Relaxed structures: P63/mmc Mo2GaC(0001) on Pnma LaYO3(110)

8 cells of Mo2GaC(0001) on 1 of LaYO3(110), with [11-20] along [001]; the film is strained by −1.1% and −3.7% in the plane and +3.4% along its normal. The learned potential PET-MAD placed the film on the substrate, for up to three pairs of terminations. DFT then relaxed up to 6 Å on each side of the interface, with the rest of the substrate held and the rest of the film rigid, and the same atoms of each slab alone.

The interface (16 C, 16 Ga, 16 La, 32 Mo, 48 O and 16 Y atoms), relaxed in r2SCAN+rVV10:
144
Lattice="5.8676 0 0 0 10.437 0 0 0 46.08" pbc="T T F"
La 0.001 0.406 6.62
O 0.98 8.805 6.943
O 3.73 0.076 7.026
O 5.114 2.582 7.306
Y 3.115 2.029 7.998
Y 0.057 7.206 8.035
O 1.216 0.8 8.547
La 2.731 9.196 8.778
O 2.197 3.803 8.886
O 4.95 5.612 9.198
O 1.75 7.033 9.259
La 0.004 3.44 9.351
O 5.052 8.65 9.368
O 4.035 1.315 9.785
Y 2.986 5.399 10.249
Y 5.862 0.146 10.414
O 1.8 9.455 10.97
O 0.74 2.078 11.322
La 0.102 7.219 11.377
O 4.045 3.841 11.543
O 1.202 5.166 11.679
La 3.013 1.761 11.866
O 3.699 6.891 11.888
O 4.741 10.002 12.204
Y 0 3.62 12.821
Y 2.934 8.839 12.821
O 1.126 7.676 13.437
O 2.17 0.339 13.76
La 2.841 5.522 13.81
O 4.741 2.061 13.991
O 1.808 3.412 14.12
La 5.774 10.388 14.301
O 5.104 5.134 14.351
O 4.06 8.234 14.674
Y 2.934 1.853 15.291
Y 0 7.071 15.291
O 1.808 5.908 15.907
O 0.764 9.008 16.23
La 0.093 3.754 16.28
O 4.06 0.294 16.461
O 1.126 1.644 16.59
O 3.697 3.366 16.821
La 3.027 8.621 16.771
O 4.741 6.466 17.144
Y 0 0.085 17.76
Y 2.934 5.303 17.76
O 1.126 4.141 18.377
La 2.841 1.986 18.75
O 2.17 7.24 18.699
O 4.741 8.963 18.931
O 1.808 10.313 19.06
La 5.774 6.853 19.241
O 5.104 1.599 19.291
O 4.06 4.698 19.614
Y 0 3.536 20.23
Y 2.934 8.754 20.23
O 1.742 2.327 20.86
O 0.807 5.449 21.21
La 0.091 0.184 21.299
O 4.186 7.211 21.328
O 1.171 8.585 21.579
La 3.096 5.197 21.741
O 3.666 10.302 21.691
O 4.727 2.967 22.063
Y 2.965 1.779 22.553
Y 0.075 6.977 22.798
O 1.264 0.631 23.492
O 4.709 5.38 23.739
O 2.094 6.713 23.748
La 2.874 8.973 23.698
O 5.092 8.628 23.991
O 2.296 3.534 24.078
La 5.739 3.272 24.195
O 4.241 1.065 24.288
Y 3.117 5.423 25.203
Y 5.855 10.232 25.238
La 2.796 1.835 25.874
O 2.03 9.733 25.96
O 0.466 1.816 26.121
O 4.351 3.804 26.092
Mo 1.776 9.413 27.989
Mo 0.248 1.595 28.136
Mo 4.59 4.171 28.073
Mo 0.207 6.808 28.157
Mo 3.229 6.842 28.189
Mo 4.649 9.365 28.21
Mo 1.675 4.264 28.283
Mo 3.172 1.563 28.354
C 0.193 3.329 29.33
C 4.644 5.905 29.345
C 0.289 8.553 29.305
C 1.645 0.642 29.351
C 4.709 0.677 29.386
C 3.186 3.388 29.4
C 1.71 5.992 29.37
C 3.128 8.554 29.368
Mo 1.69 2.45 30.579
Mo 4.655 2.462 30.597
Mo 0.229 5.07 30.599
Mo 3.177 5.084 30.622
Mo 1.699 7.686 30.593
Mo 4.651 7.677 30.571
Mo 0.244 10.253 30.612
Mo 3.164 10.261 30.596
Ga 0.239 1.568 32.723
Ga 3.173 1.568 32.723
Ga 1.706 4.177 32.723
Ga 4.639 4.177 32.723
Ga 0.239 6.786 32.723
Ga 3.173 6.786 32.723
Ga 1.706 9.395 32.723
Ga 4.639 9.395 32.723
Mo 1.708 2.445 34.859
Mo 4.642 2.445 34.859
Mo 0.241 5.054 34.859
Mo 3.175 5.054 34.859
Mo 1.708 7.663 34.859
Mo 4.642 7.663 34.859
Mo 0.241 10.273 34.859
Mo 3.175 10.273 34.859
C 1.706 0.725 36.095
C 4.64 0.725 36.095
C 0.239 3.334 36.095
C 3.173 3.334 36.095
C 1.706 5.943 36.095
C 4.64 5.943 36.095
C 0.239 8.553 36.095
C 3.173 8.553 36.095
Mo 0.244 1.614 37.309
Mo 3.178 1.614 37.309
Mo 1.711 4.223 37.309
Mo 4.644 4.223 37.309
Mo 0.244 6.833 37.309
Mo 3.178 6.833 37.309
Mo 1.711 9.442 37.309
Mo 4.644 9.442 37.309
Ga 1.706 2.467 39.434
Ga 4.64 2.467 39.434
Ga 0.239 5.076 39.434
Ga 3.173 5.076 39.434
Ga 1.706 7.685 39.434
Ga 4.64 7.685 39.434
Ga 0.239 10.295 39.434
Ga 3.173 10.295 39.434

The strained slab of P63/mmc Mo2GaC(0001) alone (16 C, 16 Ga and 32 Mo atoms), relaxed in r2SCAN+rVV10:
64
Lattice="5.8676 0 0 0 10.437 0 0 0 25.6" pbc="T T F"
Mo 0.304 1.615 7.207
Mo 3.237 1.615 7.208
Mo 1.771 4.23 7.207
Mo 4.704 4.23 7.207
Mo 0.303 6.834 7.205
Mo 3.237 6.835 7.205
Mo 1.771 9.45 7.209
Mo 4.703 9.45 7.209
C 1.77 0.75 8.367
C 4.704 0.75 8.367
C 0.303 3.354 8.358
C 3.237 3.354 8.358
C 1.771 5.966 8.363
C 4.704 5.966 8.363
C 0.303 8.573 8.357
C 3.237 8.572 8.359
Mo 1.77 2.493 9.609
Mo 4.704 2.493 9.609
Mo 0.303 5.099 9.61
Mo 3.237 5.099 9.61
Mo 1.77 7.71 9.606
Mo 4.705 7.71 9.606
Mo 0.303 10.317 9.611
Mo 3.237 10.317 9.611
Ga 0.303 1.595 11.731
Ga 3.237 1.595 11.731
Ga 1.77 4.204 11.731
Ga 4.704 4.204 11.731
Ga 0.303 6.813 11.731
Ga 3.237 6.813 11.731
Ga 1.77 9.423 11.731
Ga 4.704 9.423 11.731
Mo 1.772 2.472 13.867
Mo 4.706 2.472 13.867
Mo 0.305 5.081 13.867
Mo 3.239 5.081 13.867
Mo 1.772 7.691 13.867
Mo 4.706 7.691 13.867
Mo 0.305 10.3 13.867
Mo 3.239 10.3 13.867
C 1.77 0.752 15.102
C 4.704 0.752 15.102
C 0.303 3.362 15.102
C 3.237 3.362 15.102
C 1.77 5.971 15.102
C 4.704 5.971 15.102
C 0.303 8.58 15.102
C 3.237 8.58 15.102
Mo 0.308 1.641 16.317
Mo 3.242 1.641 16.317
Mo 1.775 4.251 16.317
Mo 4.708 4.251 16.317
Mo 0.308 6.86 16.317
Mo 3.242 6.86 16.317
Mo 1.775 9.469 16.317
Mo 4.708 9.469 16.317
Ga 1.77 2.494 18.442
Ga 4.704 2.494 18.442
Ga 0.303 5.104 18.442
Ga 3.237 5.104 18.442
Ga 1.77 7.713 18.442
Ga 4.704 7.713 18.442
Ga 0.303 10.322 18.442
Ga 3.237 10.322 18.442

The interface (16 C, 16 Ga, 16 La, 32 Mo, 48 O and 16 Y atoms), relaxed in r2SCAN+rVV10:
144
Lattice="5.8676 0 0 0 10.437 0 0 0 46.08" pbc="T T F"
La 0.001 0.406 6.703
O 0.98 8.805 7.026
O 3.73 0.076 7.11
O 5.114 2.582 7.389
Y 3.115 2.029 8.081
Y 0.057 7.206 8.118
O 1.216 0.8 8.631
La 2.731 9.196 8.862
O 2.197 3.803 8.969
O 4.95 5.612 9.281
O 1.75 7.033 9.343
La 0.004 3.44 9.434
O 5.052 8.65 9.451
O 4.035 1.315 9.868
Y 2.986 5.399 10.332
Y 5.862 0.146 10.498
O 1.8 9.455 11.054
O 0.74 2.078 11.406
La 0.102 7.219 11.46
O 4.045 3.841 11.627
O 1.202 5.166 11.762
La 3.013 1.761 11.949
O 3.699 6.891 11.971
O 4.741 10.002 12.287
Y 0 3.62 12.904
Y 2.934 8.839 12.904
O 1.126 7.676 13.521
O 2.17 0.339 13.843
La 2.841 5.522 13.893
O 4.741 2.061 14.074
O 1.808 3.412 14.203
O 5.104 5.134 14.435
La 5.774 10.388 14.385
O 4.06 8.234 14.757
Y 2.934 1.853 15.374
Y 0 7.071 15.374
O 1.808 5.908 15.991
O 0.764 9.008 16.313
La 0.093 3.754 16.363
O 4.06 0.294 16.544
O 1.126 1.644 16.673
O 3.697 3.366 16.905
La 3.027 8.621 16.855
O 4.741 6.466 17.227
Y 0 0.085 17.844
Y 2.934 5.303 17.844
O 1.126 4.141 18.46
La 2.841 1.986 18.833
O 2.17 7.24 18.783
O 4.741 8.963 19.014
O 1.808 10.313 19.143
La 5.774 6.853 19.324
O 5.104 1.599 19.375
O 4.06 4.698 19.697
Y 0 3.536 20.314
Y 2.934 8.754 20.314
O 1.816 2.401 20.948
O 0.772 5.468 21.248
La 0.054 0.228 21.341
O 4.181 7.202 21.37
O 1.147 8.599 21.66
La 3.035 5.183 21.751
O 3.64 10.284 21.855
O 4.829 2.754 22.162
Y 2.932 1.801 22.744
Y 0.03 6.975 22.846
O 1.114 0.656 23.52
O 4.693 5.286 23.678
O 2.106 6.753 23.711
La 2.804 8.981 23.776
O 2.235 3.603 24.004
O 5.014 8.572 24.126
La 5.768 3.228 24.296
O 4.052 1.101 24.608
Y 3.085 5.365 25.106
Y 5.784 10.262 25.227
O 1.885 9.761 26.119
O 4.212 3.836 26.249
O 0.478 1.818 26.288
La 2.85 1.721 26.451
Ga 0.582 5.885 26.466
Ga 2.753 6.84 27.925
Ga 5.488 7.468 27.933
Ga 1.723 9.487 27.98
Ga 4.498 9.834 28.028
Ga 0.029 1.806 28.116
Ga 1.517 4.246 28.119
Ga 4.38 4.236 28.069
Mo 0.011 5.342 30.031
Mo 2.966 0.076 30.133
Mo 1.47 7.946 30.101
Mo 0.052 0.098 30.183
Mo 1.499 2.704 30.171
Mo 4.457 2.69 30.158
Mo 2.955 5.311 30.155
Mo 4.379 7.95 30.16
C 2.971 1.812 31.336
C 1.462 4.442 31.338
C 4.467 4.433 31.336
C 0 7.043 31.319
C 0.04 1.831 31.387
C 2.919 7.045 31.355
C 1.513 9.643 31.377
C 4.408 9.667 31.377
Mo 1.51 0.942 32.614
Mo 4.419 0.94 32.594
Mo 0.025 3.564 32.606
Mo 2.968 3.55 32.575
Mo 1.47 6.157 32.572
Mo 4.425 6.158 32.576
Mo 0.009 8.759 32.584
Mo 2.945 8.754 32.609
Ga 0.022 0.06 34.712
Ga 2.955 0.06 34.712
Ga 1.488 2.669 34.712
Ga 4.422 2.669 34.712
Ga 0.022 5.278 34.712
Ga 2.955 5.278 34.712
Ga 1.488 7.888 34.712
Ga 4.422 7.888 34.712
Mo 1.49 0.948 36.832
Mo 4.424 0.948 36.832
Mo 0.023 3.557 36.832
Mo 2.957 3.557 36.832
Mo 1.49 6.166 36.832
Mo 4.424 6.166 36.832
Mo 0.023 8.776 36.832
Mo 2.957 8.776 36.832
C 0.022 1.826 38.094
C 2.956 1.826 38.094
C 1.489 4.435 38.094
C 4.423 4.435 38.094
C 0.022 7.045 38.094
C 2.956 7.045 38.094
C 1.489 9.654 38.094
C 4.423 9.654 38.094
Mo 0.021 0.093 39.286
Mo 2.955 0.093 39.286
Mo 1.488 2.703 39.286
Mo 4.422 2.703 39.286
Mo 0.021 5.312 39.286
Mo 2.955 5.312 39.286
Mo 1.488 7.921 39.286
Mo 4.422 7.921 39.286

The strained slab of P63/mmc Mo2GaC(0001) alone (16 C, 16 Ga and 32 Mo atoms), relaxed in r2SCAN+rVV10:
64
Lattice="5.8676 0 0 0 10.437 0 0 0 25.6" pbc="T T F"
Ga 0.902 1.169 7.171
Ga 3.833 1.325 7.168
Ga 2.514 3.89 7.221
Ga 5.157 3.891 7.222
Ga 3.834 6.38 7.171
Ga 0.901 6.534 7.164
Ga 2.219 9.109 7.216
Ga 5.452 9.111 7.215
Mo 0.901 2.976 9.284
Mo 3.835 8.193 9.276
Mo 2.363 0.363 9.385
Mo 5.306 0.363 9.385
Mo 2.373 5.578 9.389
Mo 5.297 5.579 9.389
Mo 3.835 2.963 9.454
Mo 0.901 8.18 9.45
C 2.34 2.089 10.593
C 5.33 2.089 10.593
C 0.901 4.679 10.578
C 3.835 4.707 10.619
C 2.397 7.308 10.59
C 5.273 7.308 10.59
C 0.901 9.924 10.614
C 3.835 9.896 10.572
Mo 0.901 1.208 11.825
Mo 3.835 1.197 11.816
Mo 2.353 3.807 11.823
Mo 5.316 3.807 11.823
Mo 0.901 6.418 11.816
Mo 3.835 6.429 11.827
Mo 2.383 9.026 11.82
Mo 5.287 9.026 11.82
Ga 2.367 0.322 13.949
Ga 5.301 0.322 13.949
Ga 0.9 2.931 13.949
Ga 3.834 2.931 13.949
Ga 2.367 5.541 13.949
Ga 5.301 5.541 13.949
Ga 0.9 8.15 13.949
Ga 3.834 8.15 13.949
Mo 0.902 1.21 16.069
Mo 3.835 1.21 16.069
Mo 2.369 3.819 16.069
Mo 5.302 3.819 16.069
Mo 0.902 6.429 16.069
Mo 3.835 6.429 16.069
Mo 2.369 9.038 16.069
Mo 5.302 9.038 16.069
C 2.368 2.088 17.332
C 5.302 2.088 17.332
C 0.901 4.698 17.332
C 3.835 4.698 17.332
C 2.368 7.307 17.332
C 5.302 7.307 17.332
C 0.901 9.916 17.332
C 3.835 9.916 17.332
Mo 2.367 0.356 18.523
Mo 5.3 0.356 18.523
Mo 0.9 2.965 18.523
Mo 3.834 2.965 18.523
Mo 2.367 5.574 18.523
Mo 5.3 5.574 18.523
Mo 0.9 8.183 18.523
Mo 3.834 8.183 18.523
